Relaxed structures: Cmc21 BaZnF4(010) on Pm-3m BaSnO3(110)

3 cells of BaZnF4(010) on 3 of BaSnO3(110), with [10-1] along [1-11]; the film is strained by +1.1% and −2.1% in the plane and +0.8% along its normal. The learned potential PET-MAD placed the film on the substrate, for up to three pairs of terminations. DFT then relaxed up to 6 Å on each side of the interface, with the rest of the substrate held and the rest of the film rigid, and the same atoms of each slab alone.

The interface (39 Ba, 72 F, 63 O, 21 Sn and 18 Zn atoms), relaxed in r2SCAN+rVV10:
213
Lattice="4.1233 5.8312 0 -8.2465 5.8312 0 0 0 56" pbc="T T F"
O -6.184 4.471 7.53
O -2.061 4.47 7.53
O 2.063 4.471 7.53
Ba -4.122 5.684 8.539
Ba 0.001 5.684 8.539
Ba -4.122 11.515 8.539
O 0.001 2.621 8.682
O -4.122 8.452 8.682
O 0.001 8.452 8.682
Sn -2.06 2.974 8.78
Sn 2.063 2.974 8.78
Sn -2.06 8.805 8.78
O -6.185 7.136 9.978
O -2.061 7.136 9.978
O 2.062 7.136 9.978
O -2.065 4.23 10.351
O 2.058 4.23 10.351
O -2.065 10.061 10.351
O -0.001 0.017 11.61
Sn -6.185 5.826 11.614
O -4.124 5.848 11.61
Sn -2.062 5.826 11.614
O -0.001 5.848 11.61
Sn 2.061 5.826 11.614
Ba -0.002 2.889 11.66
Ba -4.126 8.72 11.66
Ba -0.003 8.72 11.66
O -2.062 1.458 13.083
O -6.185 4.373 13.083
O -2.062 4.373 13.083
O 2.062 4.373 13.083
O -6.185 7.289 13.083
O -2.062 7.289 13.083
Ba 0 0 14.54
O -4.123 2.916 14.54
Sn -2.062 2.916 14.54
O 0 2.916 14.54
Sn 2.062 2.916 14.54
Ba -4.123 5.831 14.54
Ba 0 5.831 14.54
O -4.123 8.747 14.54
Sn -2.062 8.747 14.54
O -2.062 1.458 15.998
O -6.185 4.373 15.998
O -2.062 4.373 15.998
O 2.062 4.373 15.998
O -6.185 7.289 15.998
O -2.062 7.289 15.998
O 0 0 17.456
Ba -4.123 2.916 17.456
Ba 0 2.916 17.456
Sn -6.185 5.831 17.456
O -4.123 5.831 17.456
Sn -2.062 5.831 17.456
O 0 5.831 17.456
Sn 2.062 5.831 17.456
Ba -4.123 8.747 17.456
O -2.062 1.458 18.914
O -6.185 4.373 18.914
O -2.062 4.373 18.914
O 2.062 4.373 18.914
O -6.185 7.289 18.914
O -2.062 7.289 18.914
Ba 0 0 20.372
O -4.123 2.916 20.372
Sn -2.062 2.916 20.372
O 0 2.916 20.372
Sn 2.062 2.916 20.372
Ba -4.123 5.831 20.372
Ba 0 5.831 20.372
O -4.123 8.747 20.372
Sn -2.062 8.747 20.372
O -2.062 1.458 21.829
O -6.185 4.373 21.829
O -2.062 4.373 21.829
O 2.062 4.373 21.829
O -6.185 7.289 21.829
O -2.062 7.289 21.829
Ba 0.019 2.895 23.284
Sn -6.18 5.84 23.291
O -4.121 5.831 23.294
Sn -2.065 5.838 23.282
O 0.001 5.824 23.283
Sn 2.071 5.831 23.278
Ba -4.127 8.74 23.281
Ba -0.001 8.739 23.275
O -4.116 11.653 23.271
O -2.015 1.45 24.73
O -6.171 4.378 24.708
O 2.048 4.359 24.717
O -2.058 7.3 24.714
O -2.049 4.419 24.783
O -6.209 7.256 24.82
O 0.041 8.608 26.134
O -4.127 8.664 26.112
Sn -2.074 8.745 26.13
O -0.005 2.801 26.246
Sn -2.037 2.932 26.153
Sn 2.084 2.96 26.231
Ba 0.033 5.745 26.166
Ba -4.096 11.59 26.237
Ba -4.188 5.791 26.308
F -2.006 7.076 27.455
F 1.959 7.164 27.484
O 1.891 4.397 27.61
O -1.885 10.03 27.596
F -6.159 7.288 27.678
O -2.102 4.118 27.829
F -0.147 0.46 28.757
F 0.001 5.77 28.936
Ba 0.061 8.39 28.961
F -4.052 5.958 29.133
Zn -1.991 5.465 29.176
Zn 2.209 5.555 29.192
Ba 0.202 2.93 29.43
F -4.485 9.484 29.411
Ba -6.514 5.068 29.896
Zn -3.999 7.77 29.95
F -2.081 7.216 30.055
F -2.063 1.651 30.225
F -5.787 7.469 30.796
F 1.544 4.854 30.916
F -4.398 3.866 31.058
F -1.458 4.62 31.053
F -0.035 0.467 31.486
F -3.215 8.653 31.644
F 0.46 3.07 32.364
Zn 0.093 5.105 32.374
F -0.58 7.03 32.431
Zn -6.831 7.093 32.544
Zn -1.333 8.957 32.524
F -6.095 5.143 32.605
Ba -1.918 2.213 33.171
Ba -3.19 6.124 33.361
Ba -4.578 10.099 33.375
F -3.998 3.69 33.674
F 1.5 5.633 33.674
F -5.372 7.577 33.674
F 0.289 0.817 34.09
F -1.085 4.705 34.09
F -2.46 8.592 34.09
F 2.352 3.728 35.536
F -4.52 5.671 35.536
F 0.977 7.615 35.536
F -0.563 2.719 35.956
F -1.937 6.606 35.956
F -3.312 10.494 35.956
Ba 0.23 5.175 36.32
Ba -6.643 7.118 36.32
Ba -1.145 9.062 36.32
Zn -2.028 2.182 37.147
Zn -3.402 6.07 37.147
Zn -4.777 9.957 37.147
F -2.771 4.109 37.323
F 2.727 6.052 37.323
F -4.145 7.996 37.323
F 1.696 3.5 38.012
F -5.176 5.444 38.012
F 0.322 7.387 38.012
F -1.05 2.525 38.832
F -2.424 6.412 38.832
F -3.799 10.3 38.832
F -0.021 5.082 39.52
F -6.893 7.026 39.52
F -1.395 8.97 39.52
Zn 0.722 3.157 39.698
Zn -6.15 5.101 39.698
Zn -0.652 7.044 39.698
Ba -2.519 4.205 40.523
Ba 2.978 6.148 40.523
Ba -3.894 8.092 40.523
F 2.187 3.69 40.891
F -4.685 5.633 40.891
F 0.812 7.577 40.891
F -0.398 2.761 41.307
F -1.773 6.649 41.307
F -3.147 10.536 41.307
F -3.833 3.728 42.753
F 1.665 5.671 42.753
F -5.207 7.615 42.753
F 0.125 0.775 43.172
F -1.25 4.662 43.172
F -2.624 8.55 43.172
Ba 0.917 3.231 43.537
Ba -5.955 5.175 43.537
Ba -0.458 7.118 43.537
Zn -2.719 4.133 44.349
Zn 2.778 6.077 44.349
Zn -4.094 8.021 44.349
F -2.08 2.173 44.562
F -3.454 6.06 44.562
F -4.828 9.948 44.562
F -4.443 3.523 45.274
F 1.055 5.467 45.274
F -5.817 7.41 45.274
F -0.241 0.631 45.939
F -1.616 4.518 45.939
F -2.99 8.406 45.939
F 0.74 3.169 46.768
F -6.132 5.113 46.768
F -0.634 7.057 46.768
Zn 0.108 5.132 47.034
Zn -6.764 7.076 47.034
Zn -1.266 9.02 47.034
Ba -1.768 2.283 47.532
Ba -3.142 6.17 47.532
Ba -4.516 10.058 47.532
F -3.838 3.736 48.057
F 1.66 5.68 48.057
F -5.212 7.624 48.057
F 0.236 0.803 48.472
F -1.138 4.691 48.472
F -2.513 8.579 48.472

The strained slab of Cmc21 BaZnF4(010) alone (18 Ba, 72 F and 18 Zn atoms), relaxed in r2SCAN+rVV10:
108
Lattice="4.1233 5.8312 0 -8.2465 5.8312 0 0 0 33.6" pbc="T T F"
F -5.214 7.639 6.749
F -3.847 3.747 6.752
F 1.648 5.698 6.753
F 0.336 0.858 7.159
F -1.038 4.737 7.155
F -2.415 8.635 7.155
Ba 1.033 3.29 7.696
Ba -5.841 5.234 7.696
Ba -0.359 7.171 7.704
Zn -2.59 4.19 8.178
Zn 2.906 6.141 8.179
Zn -3.963 8.085 8.179
F -3.319 6.122 8.444
F -1.959 2.229 8.459
F -4.703 10.009 8.453
F -4.303 3.59 9.292
F 1.196 5.528 9.293
F -5.673 7.473 9.292
F -0.255 0.648 9.933
F -1.629 4.536 9.932
F -3.002 8.421 9.932
F 0.73 3.181 10.655
F -6.145 5.126 10.655
F -0.645 7.07 10.655
Zn 0.087 5.141 10.881
Zn -6.786 7.085 10.881
Zn -1.288 9.031 10.882
Ba -1.789 2.292 11.643
Ba -3.161 6.18 11.648
Ba -4.538 10.067 11.644
F -3.939 3.723 12.052
F 1.558 5.667 12.052
F -5.314 7.61 12.052
F 0.347 0.851 12.469
F -1.027 4.738 12.469
F -2.401 8.626 12.469
F 2.41 3.761 13.914
F -4.462 5.705 13.914
F 1.036 7.648 13.914
F -0.504 2.752 14.334
F -1.878 6.639 14.334
F -3.253 10.527 14.334
Ba 0.288 5.208 14.698
Ba -6.584 7.152 14.698
Ba -1.086 9.095 14.698
Zn -1.969 2.215 15.526
Zn -3.344 6.103 15.526
Zn -4.718 9.99 15.526
F -2.712 4.142 15.701
F 2.786 6.086 15.701
F -4.086 8.029 15.701
F 1.755 3.533 16.391
F -5.117 5.477 16.391
F 0.381 7.42 16.391
F -0.991 2.558 17.211
F -2.366 6.445 17.211
F -3.74 10.333 17.211
F 0.038 5.116 17.898
F -6.834 7.059 17.898
F -1.336 9.003 17.898
Zn 0.781 3.19 18.077
Zn -6.091 5.134 18.077
Zn -0.594 7.077 18.077
Ba -2.461 4.238 18.901
Ba 3.037 6.182 18.901
Ba -3.835 8.125 18.901
F 2.245 3.723 19.269
F -4.627 5.667 19.269
F 0.871 7.61 19.269
F -0.34 2.794 19.686
F -1.714 6.682 19.686
F -3.088 10.569 19.686
F -3.775 3.761 21.131
F 1.723 5.705 21.131
F -5.149 7.648 21.131
F 0.183 0.808 21.551
F -1.191 4.696 21.551
F -2.566 8.583 21.551
Ba 0.975 3.264 21.915
Ba -5.897 5.208 21.915
Ba -0.399 7.152 21.915
Zn -2.661 4.167 22.727
Zn 2.837 6.11 22.727
Zn -4.035 8.054 22.727
F -2.021 2.206 22.941
F -3.395 6.093 22.941
F -4.77 9.981 22.941
F -4.385 3.556 23.652
F 1.113 5.5 23.652
F -5.759 7.444 23.652
F -0.183 0.664 24.317
F -1.557 4.551 24.317
F -2.932 8.439 24.317
F 0.799 3.203 25.147
F -6.073 5.146 25.147
F -0.576 7.09 25.147
Zn 0.167 5.166 25.412
Zn -6.705 7.109 25.412
Zn -1.208 9.053 25.412
Ba -1.709 2.316 25.91
Ba -3.083 6.203 25.91
Ba -4.458 10.091 25.91
F -3.779 3.77 26.436
F 1.718 5.713 26.436
F -5.154 7.657 26.436
F 0.295 0.837 26.851
F -1.08 4.724 26.851
F -2.454 8.612 26.851
